Relaxed point defects in Ca3Si2O7 (P21/c)

Each is one defect in a periodic cell, named by the atoms that it adds and removes. Nearby atoms may have rearranged, and its site needn't be the most stable one. Unless it was free, the lattice is the bulk crystal's, which may come from another functional.

One interstitial Fe atom (Ca24FeO56Si16, charge +3, atomic moments summing to 4.8 μB), loosely relaxed in r2SCAN:
97
Lattice="5.2063 0 -9.1866 7.8582 -8.89 0.0058 -7.8582 -8.89 -0.0058" pbc="T T T"
Ca 7.491 -3.873 -9.134
Fe 9.49 -12.082 -8.775
Ca 3.21 -5.822 -8.795
O 5.5 -14.8 -8.553
O 5.476 -5.943 -8.467
Si 4.565 -11.372 -8.352
O 8.398 -7.974 -8.365
O 0.355 -7.821 -8.424
Si 4.691 -2.603 -8.413
O 4.458 -9.771 -8.28
O 4.387 -1.035 -8.211
O 3.321 -3.506 -8.08
O 1.024 -5.098 -8.031
O 9.002 -5.31 -7.856
O 3.239 -12.073 -7.807
Ca 2.105 -9.676 -7.731
O 0.386 -11.168 -7.561
Ca -1.849 -8.304 -7.647
Ca 6.027 -8.231 -7.633
O 8.416 -11.214 -7.52
Ca 10.124 -9.435 -7.493
O 5.877 -11.915 -7.434
Si 0.72 -6.627 -7.422
Si 8.611 -6.767 -7.304
O 5.787 -3.106 -7.288
O 2.228 -7.182 -6.887
Si 7.095 -11.274 -6.491
Si -0.796 -11.238 -6.46
O 9.849 -7.437 -6.37
O 7.396 -6.788 -6.242
O -0.296 -6.623 -6.184
Ca 1.844 -12.65 -6.113
Ca 5.694 -14.168 -6.01
O 6.731 -9.806 -5.968
O -3.271 -7.619 -6.014
Ca 5.777 -5.238 -6.007
O -1.208 -9.78 -5.906
O 4.591 -7.625 -5.915
Ca 1.831 -3.81 -5.904
O 3.455 -5.271 -5.56
O 3.365 -14.233 -5.454
Si 3.218 -6.877 -5.546
Si 3.251 -15.84 -5.408
O -0.449 -12.408 -5.408
O 7.384 -12.435 -5.428
O 2.463 -10.27 -5.26
O 2.446 -1.503 -5.272
Ca 4.815 -9.445 -4.612
Ca 0.335 -8.283 -4.634
Ca 8.175 -8.322 -4.639
Ca -3.015 -9.358 -4.486
O 2.528 -7.335 -4.153
O 2.911 -16.388 -3.916
Si 1.985 -10.733 -3.773
O 5.727 -5.383 -3.747
O -2.172 -5.334 -3.706
Si 1.992 -1.905 -3.744
O 1.922 -12.34 -3.638
O 1.86 -3.521 -3.64
O 0.615 -10.086 -3.263
O 8.455 -10.135 -3.303
O 6.324 -8.067 -3.258
Ca -0.505 -12.5 -3.162
O -1.473 -7.944 -3.242
Ca 3.346 -14.064 -3.076
Ca 3.409 -5.09 -3.065
Ca -0.464 -3.679 -3.089
O -2.201 -10.981 -2.976
O 5.579 -11.101 -2.947
O -4.679 -10.264 -2.726
O 3.195 -10.12 -2.72
Si 5.947 -6.594 -2.707
Si -1.868 -6.502 -2.639
Si 4.337 -11.026 -1.957
Si -3.396 -10.962 -1.886
O -0.69 -14.835 -1.774
O 4.703 -6.616 -1.678
O -0.608 -5.814 -1.748
Ca 7.08 -9.662 -1.568
Ca -0.805 -9.527 -1.562
O 1.88 -14.781 -1.506
Ca -4.801 -8.104 -1.506
Ca 2.97 -8.004 -1.466
O -3.044 -6.586 -1.527
O 3.712 -12.437 -1.37
O -3.763 -12.435 -1.34
O 2.014 -5.707 -1.338
O 0.661 -17.021 -0.851
Si 0.553 -15.426 -0.86
O 0.732 -7.969 -0.888
O -3.103 -9.793 -0.814
Si 0.655 -6.357 -0.817
O -0.284 -11.893 -0.681
O 0.046 -2.921 -0.703
O 4.729 -10.307 -0.544
Ca 1.671 -13.017 -0.151
Ca -2.273 -13.824 -0.107
